Relaxed point defects in ScS2 (C2/m)

Each is one defect in a periodic cell, named by the atoms that it adds and removes. Nearby atoms may have rearranged, and its site needn't be the most stable one. Unless it was free, the lattice is the bulk crystal's, which may come from another functional.

One Sc vacancy (S36Sc17, charge -3), relaxed in r2SCAN:
53
Lattice="-7.7269 -5.6237 4.9564 7.7269 -5.6237 -4.9564 4.9195 -5.6237 10.0959" pbc="T T T"
S 2.827 -7.467 -1.352
S 2.826 -3.785 -1.355
Sc 4.643 -5.622 -0.997
S 6.405 -7.531 -0.938
S -0.114 -8.966 0.576
S -0.103 -2.323 0.603
S 7.186 -7.494 0.987
Sc 2.116 -7.551 1.113
Sc 2.118 -3.717 1.109
Sc 9 -9.347 1.211
S 0.341 -5.637 1.192
S 3.854 -5.634 1.414
S 3.864 -9.288 1.465
S -4.869 -5.624 3.505
S 1.856 -7.478 3.682
S 1.854 -3.774 3.68
S 1.861 -11.244 3.755
S 8.878 -9.39 3.784
Sc 3.571 -9.422 3.94
S -1.32 -9.333 4.015
Sc -3.231 -7.451 4.02
S 5.453 -7.527 3.994
Sc 3.679 -5.623 3.981
Sc -3.228 -3.8 4.018
S 5.46 -11.248 4.173
S -1.361 -5.624 4.226
S -0.536 -9.38 5.938
S 6.241 -7.498 5.906
S 6.188 -11.256 6.121
S -0.545 -5.628 6.132
Sc 8.012 -13.136 6.189
Sc 1.328 -11.25 6.18
Sc 8.012 -9.372 6.19
Sc 1.278 -7.525 6.172
S -3.869 -7.593 6.422
S 3.025 -5.624 6.422
S 3.038 -13.146 6.467
S 9.771 -11.253 6.547
S 3.042 -9.352 6.47
S 4.754 -15.06 8.665
S 1.267 -11.244 8.735
S 1.155 -7.472 8.741
S 4.756 -7.41 8.707
S -2.278 -9.34 8.936
Sc -4.164 -7.448 8.894
Sc 2.975 -5.607 9.084
Sc 3.046 -13.228 9.168
Sc 3.049 -9.258 9.172
S 4.726 -11.248 9.277
S -1.483 -9.391 10.845
Sc 0.348 -11.255 11.121
S 1.99 -9.362 11.549
S 1.993 -13.142 11.552

One S vacancy (S35Sc18, charge +2), loosely relaxed in r2SCAN:
53
Lattice="-7.7269 -5.6237 4.9564 7.7269 -5.6237 -4.9564 4.9195 -5.6237 10.0959" pbc="T T T"
S 2.899 -7.529 -1.346
S 2.898 -3.715 -1.349
S 6.525 -7.454 -0.968
Sc 4.634 -5.619 -1.049
S 0.252 -9.34 1.022
S 0.32 -5.626 0.979
S 0.252 -1.911 1.003
S 7.019 -7.56 1.058
Sc 2.127 -7.503 1.095
Sc 2.127 -3.746 1.093
Sc 8.922 -9.375 1.163
S 3.903 -5.623 1.422
S 3.748 -9.507 1.506
S -4.779 -5.62 3.544
S 8.729 -9.348 3.71
S 1.992 -7.542 3.667
S 1.995 -3.703 3.668
S -1.205 -9.404 4.004
Sc -3.009 -7.517 3.994
S 5.674 -7.363 3.999
S -1.231 -5.62 4.014
Sc 3.685 -5.623 3.967
Sc -3.004 -3.722 3.99
S 5.441 -11.244 4.06
Sc 3.968 -9.139 4.057
Sc -5.773 -5.623 5.738
S 6.174 -11.254 6.011
S -0.708 -9.324 6.029
S 6.154 -7.517 6.025
S -0.607 -5.631 5.998
Sc 1.196 -7.507 6.117
Sc 8.016 -13.133 6.184
Sc 8.016 -9.375 6.184
Sc 0.99 -11.254 6.339
S 2.867 -13.012 6.355
S 2.866 -9.49 6.352
S 2.982 -5.625 6.439
S 9.762 -11.251 6.499
S -3.98 -7.363 6.465
S 1.013 -11.25 8.736
S 1.002 -7.528 8.666
Sc 2.828 -13.147 9.016
S -2.059 -9.498 8.964
Sc 2.824 -9.355 9.014
Sc -3.763 -7.719 9.018
Sc 2.729 -5.626 8.98
S 4.613 -15.046 9.107
S 4.611 -11.249 9.089
S 4.609 -7.456 9.089
S -1.576 -9.366 10.991
Sc 0.286 -11.249 11.159
S 2.051 -13.121 11.472
S 2.054 -9.378 11.471

One interstitial Sc atom (S36Sc19, charge +3), relaxed in r2SCAN:
55
Lattice="-7.7269 -5.6237 4.9564 7.7269 -5.6237 -4.9564 4.9195 -5.6237 10.0959" pbc="T T T"
S 2.861 -7.488 -1.362
S 2.886 -3.748 -1.379
Sc 4.67 -5.614 -1.036
S 6.452 -7.546 -0.948
S 0.339 -9.376 0.986
S 7.224 -7.554 0.971
S 0.296 -5.6 0.99
Sc 2.142 -3.753 1.038
S 0.296 -1.907 0.996
Sc 2.07 -11.312 1.065
Sc 9.263 -9.376 1.092
Sc 2.073 -7.44 1.062
S 3.914 -5.633 1.414
S 3.98 -9.374 1.496
Sc 6.321 -9.372 2.56
S 1.846 -11.301 3.649
S 8.663 -9.371 3.632
S 1.846 -7.443 3.648
S -4.868 -5.633 3.596
S 1.915 -3.75 3.607
Sc -3.057 -7.502 3.918
Sc 3.676 -5.587 3.924
Sc -3.153 -3.749 3.858
S -1.248 -9.368 4.035
Sc 3.387 -9.371 4.04
S -1.272 -5.567 4.008
S 5.425 -11.194 4.156
S 5.427 -7.547 4.156
S -0.506 -5.576 5.93
S -0.593 -9.377 6.006
S 6.194 -11.2 6.076
S 6.193 -7.551 6.078
Sc 7.975 -13.133 6.169
Sc 1.245 -11.214 6.166
Sc 8.07 -9.372 6.228
Sc 1.243 -7.536 6.165
S 3.075 -13.069 6.442
S -3.815 -7.492 6.37
S 3.074 -5.679 6.443
S 9.784 -11.257 6.494
S 3.005 -9.373 6.482
S 1.008 -11.252 8.677
S 1.005 -7.488 8.675
Sc -4.053 -7.532 8.881
Sc 2.846 -13.057 9.025
S -2.216 -9.37 9.048
Sc 2.844 -5.681 9.027
S 4.578 -14.993 9.113
S 4.623 -11.215 9.091
Sc 2.779 -9.367 9.052
S 4.623 -7.519 9.097
S -1.563 -9.376 11.02
Sc 0.248 -11.239 11.128
S 2.057 -13.112 11.45
S 2.035 -9.373 11.467

One interstitial Sc atom (S36Sc19, charge +2, atomic moments summing to 0.6 μB), loosely relaxed in r2SCAN:
55
Lattice="-7.7269 -5.6237 4.9564 7.7269 -5.6237 -4.9564 4.9195 -5.6237 10.0959" pbc="T T T"
S 2.852 -7.498 -1.367
S 2.865 -3.754 -1.381
Sc 4.652 -5.619 -1.037
S 6.438 -7.544 -0.944
S 0.358 -9.369 0.98
S 7.229 -7.543 0.97
S 0.323 -5.598 0.984
S 0.325 -1.896 0.987
Sc 2.097 -11.298 1.069
Sc 9.26 -9.37 1.115
Sc 2.097 -7.441 1.068
Sc 2.171 -3.75 1.054
S 3.933 -5.626 1.42
S 3.983 -9.373 1.487
Sc 6.322 -9.373 2.564
S 1.842 -11.309 3.645
S 8.662 -9.372 3.644
S 1.846 -7.447 3.642
S -4.883 -5.638 3.588
S 1.896 -3.756 3.611
Sc -3.075 -7.508 3.916
Sc 3.668 -5.587 3.937
Sc -3.162 -3.758 3.867
S -1.268 -9.376 4.034
Sc 3.387 -9.375 4.017
S -1.289 -5.589 4.001
S 5.418 -11.204 4.161
S 5.414 -7.558 4.173
S -0.494 -5.564 5.915
S -0.587 -9.371 6.001
S 6.207 -11.2 6.076
S 6.209 -7.533 6.087
Sc 7.993 -13.126 6.169
Sc 1.257 -11.202 6.153
Sc 8.081 -9.364 6.221
Sc 1.251 -7.536 6.151
S 3.078 -13.06 6.444
S -3.797 -7.492 6.375
S 3.073 -5.676 6.447
S 9.794 -11.248 6.5
S 3.023 -9.366 6.478
S 0.989 -11.253 8.67
S 0.987 -7.497 8.669
Sc -4.064 -7.544 8.892
Sc 2.821 -13.069 9.02
S -2.222 -9.376 9.049
Sc 2.749 -9.371 9.036
Sc 2.821 -5.679 9.022
S 4.559 -14.999 9.113
S 4.595 -11.225 9.102
S 4.596 -7.523 9.105
S -1.54 -9.369 11.016
Sc 0.267 -11.237 11.128
S 2.073 -13.107 11.457
S 2.054 -9.367 11.47

One interstitial S atom (S37Sc18, charge +2), loosely relaxed in r2SCAN:
55
Lattice="-7.7269 -5.6237 4.9564 7.7269 -5.6237 -4.9564 4.9195 -5.6237 10.0959" pbc="T T T"
S 2.935 -7.529 -1.351
S 3.012 -3.865 -1.38
S 6.56 -7.81 -1.08
Sc 4.802 -5.793 -1.011
S 7.046 -7.468 0.915
S 0.343 -1.916 0.911
S 0.338 -9.383 0.957
S 0.344 -5.658 0.967
Sc 2.176 -11.275 1.083
Sc 8.965 -9.295 1.123
Sc 2.187 -7.498 1.097
Sc 2.167 -3.789 1.065
S 3.922 -9.396 1.402
S 3.944 -5.663 1.439
S -4.964 -5.614 3.545
S 2.158 -11.294 3.61
S 2.039 -3.752 3.632
S 8.796 -9.367 3.693
S 1.95 -7.535 3.673
S -0.572 -10.348 3.798
Sc -3.287 -7.387 3.842
S 5.607 -7.492 3.945
Sc -3.112 -3.827 3.905
Sc 3.817 -9.36 3.987
S -1.261 -5.759 4.019
Sc 3.724 -5.685 3.968
S 5.634 -11.256 4.077
S -1.588 -9.066 4.931
S 6.189 -7.525 5.943
Sc 1.09 -11.148 5.977
S -0.622 -5.549 5.97
S 6.209 -11.262 6.073
Sc 8.054 -13.1 6.183
Sc 8.038 -9.395 6.151
Sc 1.319 -7.351 6.152
S 2.917 -13.014 6.41
S 2.927 -9.343 6.401
S -3.819 -7.499 6.359
S 3.027 -5.54 6.446
S 9.804 -11.266 6.493
S -0.647 -9.038 6.695
S 1.019 -11.224 8.619
S 1.089 -7.448 8.701
Sc 2.77 -13.052 8.962
Sc 2.818 -9.361 8.988
Sc -3.921 -7.508 8.956
S 4.663 -7.491 9.018
Sc 2.842 -5.607 9.031
S 4.636 -14.935 9.094
S 4.635 -11.229 9.085
S -2.16 -9.426 9.281
Sc 0.262 -11.262 11.051
S -1.551 -9.369 11.235
S 2.028 -9.406 11.431
S 2.051 -13.102 11.45

One interstitial S atom (S37Sc18, charge -2), relaxed in r2SCAN:
55
Lattice="-7.7269 -5.6237 4.9564 7.7269 -5.6237 -4.9564 4.9195 -5.6237 10.0959" pbc="T T T"
S 2.775 -7.52 -1.388
S 2.761 -3.747 -1.322
S 6.399 -7.484 -0.866
Sc 4.493 -5.666 -0.948
S 0.237 -9.371 0.326
S 7.144 -7.523 1.074
S 0.351 -5.595 1.073
S 0.35 -1.905 1.074
Sc 2.024 -11.139 1.23
Sc 9.003 -9.373 1.191
Sc 2.027 -7.607 1.231
Sc 2.248 -3.749 1.228
S 4.04 -9.372 1.382
S 3.927 -5.666 1.453
S 1.09 -9.375 2.7
S -4.953 -5.593 3.568
S 2.201 -11.7 3.778
S 8.793 -9.372 3.789
S 2.195 -7.045 3.776
S 2.212 -3.746 3.784
Sc 3.389 -9.373 3.863
Sc -3.169 -3.746 3.927
S -1.568 -9.365 4.033
Sc -3.237 -7.447 4.009
S 5.552 -11.123 4.103
S 5.552 -7.618 4.111
S -1.329 -5.626 4.087
Sc 4.109 -5.509 4.184
S -0.495 -9.375 5.771
S -0.583 -5.601 6.026
Sc 1.249 -11.305 6.083
S 6.178 -11.238 6.084
S 6.177 -7.508 6.093
Sc 1.248 -7.441 6.081
Sc 8.011 -13.076 6.184
Sc 7.999 -9.372 6.227
S 2.952 -9.37 6.438
S -3.801 -7.453 6.41
S 2.98 -13.093 6.527
S 2.982 -5.652 6.526
S 9.747 -11.258 6.557
S 4.597 -14.997 8.405
S -1.854 -9.371 8.504
S 1.052 -11.313 8.685
S 1.05 -7.432 8.683
Sc 2.72 -9.373 8.977
Sc 2.918 -13.197 9.071
Sc -3.613 -7.611 9.147
Sc 2.914 -5.549 9.068
S 4.583 -11.214 9.209
S 4.581 -7.528 9.21
S -1.702 -9.372 10.59
Sc 0.282 -11.292 11.139
S 1.98 -9.369 11.444
S 2.018 -13.107 11.513

One interstitial S atom (S37Sc18, charge +1, atomic moments summing to 0.7 μB), loosely relaxed in r2SCAN:
55
Lattice="-7.7269 -5.6237 4.9564 7.7269 -5.6237 -4.9564 4.9195 -5.6237 10.0959" pbc="T T T"
S 3.01 -3.839 -1.38
S 2.944 -7.508 -1.346
S 6.545 -7.786 -1.052
Sc 4.819 -5.755 -0.993
S 7.063 -7.48 0.943
S 0.37 -1.899 0.909
S 0.357 -9.37 0.957
S 0.362 -5.639 0.956
Sc 2.187 -11.266 1.079
Sc 8.946 -9.308 1.126
Sc 2.182 -7.497 1.095
Sc 2.179 -3.776 1.066
S 3.937 -9.387 1.401
S 3.942 -5.661 1.452
S -4.958 -5.609 3.545
S 2.157 -11.318 3.601
S 2.023 -3.76 3.63
S 8.779 -9.368 3.695
S 1.934 -7.544 3.671
S -0.564 -10.346 3.775
Sc -3.261 -7.367 3.844
Sc -3.107 -3.814 3.897
Sc 3.807 -9.373 3.984
S 5.591 -7.501 3.968
S -1.278 -5.716 3.987
Sc 3.711 -5.693 3.979
S 5.617 -11.259 4.089
S -1.601 -9.077 4.918
S -0.598 -5.568 5.938
Sc 1.071 -11.147 5.952
S 6.21 -7.52 5.954
S 6.221 -11.25 6.078
Sc 1.289 -7.374 6.146
Sc 8.058 -13.094 6.188
Sc 8.053 -9.395 6.157
S 2.915 -13.024 6.404
S 2.93 -9.358 6.396
S -3.798 -7.494 6.361
S 9.816 -11.26 6.493
S 3.016 -5.557 6.451
S -0.616 -9.098 6.675
S 1.014 -11.23 8.619
S 1.075 -7.459 8.706
Sc 2.764 -13.061 8.952
Sc 2.815 -9.37 8.983
Sc -3.911 -7.524 8.961
S 4.644 -7.497 9.029
Sc 2.826 -5.613 9.024
S 4.61 -14.943 9.106
S 4.625 -11.237 9.081
S -2.185 -9.452 9.303
Sc 0.258 -11.244 11.039
S -1.54 -9.359 11.248
S 2.054 -13.091 11.447
S 2.045 -9.397 11.429

One interstitial S atom (S37Sc18, charge -1, atomic moments summing to 0.7 μB), loosely relaxed in r2SCAN:
55
Lattice="-7.7269 -5.6237 4.9564 7.7269 -5.6237 -4.9564 4.9195 -5.6237 10.0959" pbc="T T T"
S 2.79 -7.52 -1.386
S 2.775 -3.747 -1.342
Sc 4.521 -5.658 -0.985
S 6.411 -7.485 -0.888
S 0.31 -9.358 0.52
S 0.373 -5.61 1.038
S 0.373 -1.868 1.041
S 7.132 -7.531 1.058
Sc 2.103 -11.14 1.22
Sc 8.982 -9.382 1.16
Sc 2.114 -7.573 1.201
Sc 2.226 -3.737 1.178
S 4.073 -9.367 1.392
S 3.951 -5.647 1.434
S 1.313 -9.29 2.99
S -4.937 -5.592 3.577
S 2.082 -11.717 3.727
S 8.738 -9.378 3.746
S 2.063 -7.001 3.729
S 2.178 -3.757 3.741
Sc 3.578 -9.377 3.929
Sc -3.14 -3.745 3.916
S -1.512 -9.371 3.996
Sc -3.209 -7.457 3.975
S 5.571 -11.168 4.102
S 5.569 -7.587 4.11
S -1.318 -5.629 4.064
Sc 4.079 -5.508 4.115
S -0.604 -9.384 5.843
S -0.599 -5.607 6.012
Sc 1.208 -11.295 6.097
S 6.174 -11.237 6.094
Sc 1.199 -7.471 6.105
S 6.17 -7.51 6.103
Sc 7.994 -13.094 6.191
Sc 7.997 -9.373 6.207
S 2.937 -9.374 6.421
S -3.781 -7.456 6.391
S 2.982 -13.105 6.493
S 9.747 -11.261 6.524
S 2.985 -5.656 6.489
S 4.576 -15.019 8.635
S -1.877 -9.368 8.572
S 1.019 -11.285 8.67
S 1.011 -7.479 8.668
Sc 2.828 -13.166 9.028
Sc 2.75 -9.382 8.989
Sc 2.811 -5.603 9.021
Sc -3.668 -7.606 9.076
S 4.573 -11.243 9.188
S 4.566 -7.514 9.195
S -1.682 -9.375 10.662
Sc 0.269 -11.279 11.147
S 1.991 -9.372 11.442
S 2.019 -13.11 11.483

Sc in place of one S atom (S35Sc19, charge +1), loosely relaxed in r2SCAN:
54
Lattice="-7.7269 -5.6237 4.9564 7.7269 -5.6237 -4.9564 4.9195 -5.6237 10.0959" pbc="T T T"
S 2.828 -7.493 -1.337
S 2.822 -3.791 -1.337
Sc 4.671 -5.64 -1.007
S 6.44 -7.541 -0.906
S 0.358 -5.633 0.932
S 0.337 -9.385 1.025
S 7.171 -7.537 1.037
S 0.342 -1.892 1.023
Sc 2.183 -11.261 1.121
Sc 2.168 -7.51 1.082
Sc 2.176 -3.766 1.089
Sc 9.053 -9.397 1.167
S 3.949 -5.638 1.448
S 3.973 -9.408 1.503
Sc 7.079 -11.244 3.321
S -5.013 -5.634 3.613
S 2.019 -11.258 3.71
S 8.708 -9.415 3.737
S 1.933 -7.452 3.657
S -1.56 -5.651 3.681
S 1.932 -3.815 3.658
Sc -3.128 -7.447 3.907
Sc -3.114 -3.834 3.903
S -1.292 -9.36 4.05
Sc 3.575 -9.263 4.026
Sc 3.789 -5.632 3.987
S 5.545 -7.598 4.098
S 6.06 -11.247 5.497
S -0.322 -5.608 5.935
S -0.563 -9.336 5.994
Sc 1.181 -11.247 6.149
Sc 1.309 -7.473 6.116
S 6.132 -7.504 6.09
Sc 7.874 -13.104 6.259
Sc 7.891 -9.396 6.26
S 3.012 -13.104 6.496
S 9.687 -11.255 6.516
S 3.002 -9.382 6.494
S -3.753 -7.483 6.462
S 3.123 -5.63 6.478
S 0.955 -11.252 8.693
S 0.969 -7.461 8.687
Sc 2.76 -13.077 9.046
Sc 2.765 -9.432 9.045
Sc -4.15 -7.631 8.986
S 4.578 -11.254 9.068
S -2.179 -9.293 9.06
Sc 2.918 -5.629 9.075
S 4.583 -14.95 9.154
S 4.583 -7.555 9.153
S -1.599 -9.378 11.054
Sc 0.244 -11.249 11.174
S 1.942 -13.185 11.422
S 1.936 -9.31 11.419

Sc in place of one S atom (S35Sc19, charge +3), loosely relaxed in r2SCAN:
54
Lattice="-7.7269 -5.6237 4.9564 7.7269 -5.6237 -4.9564 4.9195 -5.6237 10.0959" pbc="T T T"
S 2.809 -7.489 -1.339
S 2.81 -3.779 -1.337
Sc 4.654 -5.629 -1.012
S 6.452 -7.52 -0.901
S 0.326 -9.391 1.001
S 0.325 -5.633 0.958
S 0.324 -1.879 1.042
Sc 2.163 -11.258 1.145
Sc 9.067 -9.279 1.098
Sc 2.147 -7.509 1.096
S 7.132 -7.532 1.064
Sc 2.149 -3.757 1.098
S 3.916 -5.634 1.442
S 3.976 -9.393 1.497
Sc 7.033 -11.265 3.264
S -4.884 -5.63 3.634
S 2.082 -11.254 3.728
S 8.652 -9.445 3.689
S 1.994 -7.491 3.66
S 1.992 -3.757 3.661
S -1.358 -5.629 3.933
Sc -3.146 -3.714 3.948
S -1.27 -9.364 4.012
Sc 3.687 -9.301 4.047
Sc -3.146 -7.548 3.95
Sc 3.817 -5.616 4.005
S 5.589 -7.552 4.099
S 5.935 -11.261 5.351
S -0.436 -5.627 5.755
S -0.586 -9.355 5.977
Sc 1.343 -7.599 6.054
S 6.08 -7.501 6.127
Sc 7.836 -13.142 6.249
Sc 1.178 -11.257 6.159
Sc 7.834 -9.384 6.24
S 3.009 -13.108 6.52
S 9.596 -11.262 6.496
S 3.008 -9.397 6.517
S -3.749 -7.491 6.453
S 2.986 -5.628 6.483
S 0.932 -7.451 8.646
S 1.008 -11.256 8.717
S -2.126 -9.314 8.995
Sc -4.033 -7.578 9.015
S 4.601 -14.965 9.119
Sc 2.819 -13.069 9.083
S 4.621 -11.253 9.07
Sc 2.817 -9.438 9.082
Sc 2.919 -5.622 9.083
S 4.592 -7.536 9.162
S -1.647 -9.402 11.025
Sc 0.206 -11.261 11.18
S 1.921 -13.204 11.462
S 1.926 -9.314 11.465

Sc in place of one S atom (S35Sc19, charge +5), loosely relaxed in r2SCAN:
54
Lattice="-7.7269 -5.6237 4.9564 7.7269 -5.6237 -4.9564 4.9195 -5.6237 10.0959" pbc="T T T"
S 2.849 -7.581 -1.377
Sc 8.827 -7.441 -1.226
S 3.112 -3.647 -1.249
S 6.324 -7.631 -1.135
Sc 4.557 -5.694 -1.056
Sc 2.084 -11.024 0.797
S 7.114 -7.521 0.772
S 0.257 -9.263 0.876
S 0.344 -5.515 0.884
S 0.617 -1.831 0.91
Sc 2.119 -7.439 1.097
Sc 2.249 -3.793 1.163
Sc 8.901 -9.514 1.278
S 3.987 -5.646 1.437
S 3.872 -9.374 1.453
S 1.969 -7.544 3.649
S -4.618 -5.935 3.611
S 8.765 -9.296 3.744
Sc -2.572 -7.704 3.73
S 1.593 -4.164 3.671
S -0.856 -9.893 3.918
Sc -3.142 -3.91 3.907
S 5.775 -10.925 4.006
Sc 3.907 -9.12 4.026
Sc 3.696 -5.614 3.988
S 5.634 -7.354 4.116
S -1.184 -5.639 4.065
Sc 4.641 -13.009 4.647
S -1.008 -8.924 5.77
S 2.521 -12.843 6.02
S 6.101 -11.281 6.061
S 6.15 -7.534 6.13
Sc 1.19 -7.381 6.11
S -0.722 -5.587 6.088
Sc 8.06 -13.147 6.185
Sc 8.017 -9.372 6.216
S 2.682 -9.481 6.318
Sc 0.592 -10.87 6.415
S 9.741 -11.252 6.505
S 3.005 -5.602 6.46
S -4.527 -7.083 7.369
S 0.989 -7.506 8.655
S 0.968 -11.306 8.76
S -2.085 -9.5 8.767
Sc 2.861 -13.105 8.922
S 4.645 -15.04 8.956
S 4.633 -11.208 8.995
Sc 2.742 -9.405 8.997
Sc 2.748 -5.601 9.035
S 4.466 -7.512 9.245
S -1.646 -9.315 10.808
Sc 0.251 -11.293 11.19
S 2.109 -13.14 11.36
S 2.005 -9.438 11.463

Sc in place of one S atom (S35Sc19, charge +2, atomic moments summing to 0.6 μB), loosely relaxed in r2SCAN:
54
Lattice="-7.7269 -5.6237 4.9564 7.7269 -5.6237 -4.9564 4.9195 -5.6237 10.0959" pbc="T T T"
S 2.821 -7.483 -1.342
S 2.817 -3.786 -1.344
Sc 4.667 -5.631 -1.013
S 6.446 -7.531 -0.91
S 0.331 -9.385 1.021
S 7.156 -7.541 1.042
S 0.333 -5.633 0.965
S 0.333 -1.886 1.019
Sc 2.167 -11.258 1.128
Sc 9.065 -9.35 1.136
Sc 2.15 -7.503 1.086
Sc 2.154 -3.768 1.087
S 3.936 -5.635 1.439
S 3.969 -9.398 1.494
Sc 7.025 -11.253 3.282
S -4.928 -5.633 3.623
S 2.029 -11.253 3.707
S 8.677 -9.439 3.703
S 1.951 -7.476 3.653
S 1.952 -3.792 3.652
Sc -3.146 -7.522 3.934
S -1.416 -5.638 3.921
Sc -3.142 -3.746 3.934
S -1.28 -9.357 4.046
Sc 3.614 -9.282 4.031
Sc 3.794 -5.635 3.988
S 5.556 -7.584 4.093
S 6.05 -11.25 5.454
S -0.406 -5.621 5.799
S -0.573 -9.342 5.999
Sc 1.184 -11.252 6.148
Sc 1.333 -7.532 6.089
S 6.119 -7.503 6.095
Sc 7.863 -13.109 6.24
Sc 7.873 -9.398 6.238
S 3.012 -13.103 6.5
S 9.667 -11.256 6.504
S 3.009 -9.397 6.5
S -3.755 -7.489 6.452
S 3.066 -5.63 6.475
S 0.974 -11.254 8.697
S 0.95 -7.447 8.658
Sc -4.119 -7.603 8.989
S 4.594 -14.955 9.144
Sc 2.777 -13.085 9.055
S 4.583 -11.258 9.089
Sc 2.784 -9.429 9.057
S -2.176 -9.301 9.054
S 4.592 -7.548 9.143
Sc 2.929 -5.627 9.073
S -1.614 -9.382 11.056
Sc 0.231 -11.251 11.171
S 1.954 -13.175 11.458
S 1.951 -9.325 11.456

S in place of one Sc atom (S37Sc17, charge +1), loosely relaxed in r2SCAN:
54
Lattice="-7.7269 -5.6237 4.9564 7.7269 -5.6237 -4.9564 4.9195 -5.6237 10.0959" pbc="T T T"
S 2.881 -7.493 -1.347
S 2.887 -3.76 -1.345
S 6.49 -7.489 -0.989
Sc 4.663 -5.628 -1.032
S 0.511 -9.554 0.827
S 0.511 -1.697 0.838
S 7.129 -7.511 0.989
S 0.348 -5.63 1.017
Sc 2.229 -7.48 1.135
Sc 2.228 -3.783 1.134
Sc 8.935 -9.379 1.157
S 3.932 -9.363 1.437
S 3.976 -5.629 1.445
S 1.97 -11.247 3.643
S 8.743 -9.361 3.735
S 1.938 -7.489 3.658
S 1.936 -3.761 3.66
S -4.957 -5.629 3.769
S -1.235 -9.386 3.945
Sc 3.703 -9.402 3.982
Sc -3.03 -7.555 3.979
Sc 3.722 -5.62 4.034
Sc -3.036 -3.692 3.983
S 5.54 -11.247 4.129
S 5.534 -7.495 4.091
S -1.293 -5.622 4.055
S -5.571 -5.632 5.732
S -0.599 -9.369 5.924
Sc 1.241 -11.254 6.008
S -0.614 -5.627 6.022
S 6.184 -11.253 6.105
Sc 1.21 -7.497 6.114
S 6.135 -7.538 6.089
Sc 7.99 -13.122 6.205
Sc 7.991 -9.38 6.201
S -3.808 -7.506 6.388
S 2.989 -13.132 6.468
S 9.796 -11.251 6.511
S 2.984 -9.369 6.467
S 2.98 -5.623 6.466
S 1.008 -11.249 8.585
S 1.022 -7.505 8.694
Sc -4.025 -7.467 8.942
Sc 2.764 -13.105 9.014
S -2.194 -9.37 9.004
Sc 2.761 -9.39 9.017
Sc 2.739 -5.614 9.017
S 4.638 -15.015 9.054
S 4.592 -11.245 9.145
S 4.635 -7.471 9.066
Sc 0.118 -11.257 10.86
S -1.59 -9.343 11.001
S 1.932 -13.025 11.485
S 1.923 -9.481 11.49

S in place of one Sc atom (S37Sc17, charge -1), loosely relaxed in r2SCAN:
54
Lattice="-7.7269 -5.6237 4.9564 7.7269 -5.6237 -4.9564 4.9195 -5.6237 10.0959" pbc="T T T"
S 2.86 -7.487 -1.359
S 2.861 -3.758 -1.362
Sc 4.652 -5.622 -1.056
S 6.473 -7.486 -0.948
S 1.397 -11.257 0.955
S 0.185 -9.591 0.967
S 7.164 -7.485 1.011
S 0.386 -5.627 0.966
S 0.187 -1.667 0.957
Sc 8.949 -9.357 1.141
Sc 2.251 -7.509 1.126
Sc 2.249 -3.74 1.122
S 3.915 -9.315 1.436
S 3.954 -5.624 1.432
S -4.677 -5.615 3.437
S 1.936 -7.469 3.644
S 1.933 -3.767 3.642
S 8.687 -9.373 3.7
S 2.014 -11.24 3.86
S 5.556 -11.243 4.048
S -1.255 -9.374 4.014
Sc 3.701 -9.409 3.955
Sc -3.092 -7.471 3.978
Sc 3.752 -5.615 4.021
Sc -3.092 -3.764 3.983
S 5.523 -7.507 4.114
S -1.261 -5.614 4.083
S 6.202 -11.252 6.024
S -0.563 -9.392 5.972
S 6.265 -7.453 6.05
S -0.567 -5.624 6.037
Sc 1.221 -7.517 6.099
Sc 8.003 -13.143 6.18
Sc 1.304 -11.25 6.153
Sc 8.003 -9.359 6.177
S -3.814 -7.556 6.392
S 2.995 -5.621 6.444
S 3.041 -13.185 6.481
S 9.762 -11.25 6.49
S 3.042 -9.308 6.48
S 0.994 -11.25 8.667
S 0.955 -7.497 8.658
Sc -4.028 -7.45 8.908
Sc 2.739 -13.107 8.988
Sc 2.732 -9.387 8.988
Sc 2.7 -5.625 8.963
S 4.542 -14.992 9.064
S 4.569 -11.246 9.12
S -2.206 -9.346 9.07
S 4.538 -7.509 9.053
S -1.464 -9.423 11.005
Sc 0.429 -11.249 11.14
S 2.146 -13.206 11.447
S 2.146 -9.289 11.446

S in place of one Sc atom (S37Sc17, charge -3), loosely relaxed in r2SCAN:
54
Lattice="-7.7269 -5.6237 4.9564 7.7269 -5.6237 -4.9564 4.9195 -5.6237 10.0959" pbc="T T T"
S 2.811 -7.418 -1.366
S 2.817 -3.769 -1.364
S 6.416 -7.495 -0.967
Sc 4.647 -5.593 -1.01
S -0.203 -2.337 0.542
S -0.157 -8.912 0.612
S 7.183 -7.479 0.963
Sc 2.097 -7.538 1.099
S 0.351 -5.592 1.15
Sc 2.147 -3.719 1.108
Sc 9.01 -9.314 1.192
S 3.866 -5.681 1.412
S 3.827 -9.287 1.453
S -4.901 -5.495 3.428
S 1.831 -7.422 3.668
S 1.868 -3.743 3.651
S 1.799 -11.127 3.786
S 8.868 -9.371 3.76
Sc 3.544 -9.357 3.948
S -1.338 -9.275 3.982
S 5.448 -7.484 3.956
Sc -3.33 -7.38 4.008
Sc 3.681 -5.589 3.985
Sc -3.238 -3.732 3.995
S 5.436 -11.177 4.136
S -1.432 -5.587 4.237
S -0.558 -9.361 5.908
S 6.24 -7.477 5.867
S 6.156 -11.246 6.086
S -0.551 -5.57 6.108
Sc 7.996 -13.121 6.177
Sc 1.327 -11.234 6.183
Sc 7.987 -9.365 6.162
Sc 1.251 -7.477 6.156
S -4.93 -6.948 6.185
S 3.035 -13.114 6.426
S 3.01 -5.596 6.42
S 9.755 -11.231 6.534
S 3.008 -9.297 6.463
S -3.163 -7.998 6.508
S 4.75 -15.053 8.71
S 1.254 -11.228 8.719
S 1.113 -7.435 8.719
S 4.754 -7.372 8.664
Sc -4.207 -7.368 8.822
S -2.305 -9.271 9.054
Sc 3.026 -9.221 9.136
Sc 2.968 -5.608 9.083
Sc 3.041 -13.225 9.178
S 4.697 -11.227 9.248
S -1.493 -9.4 10.947
Sc 0.347 -11.226 11.091
S 1.98 -9.323 11.522
S 1.954 -13.131 11.564
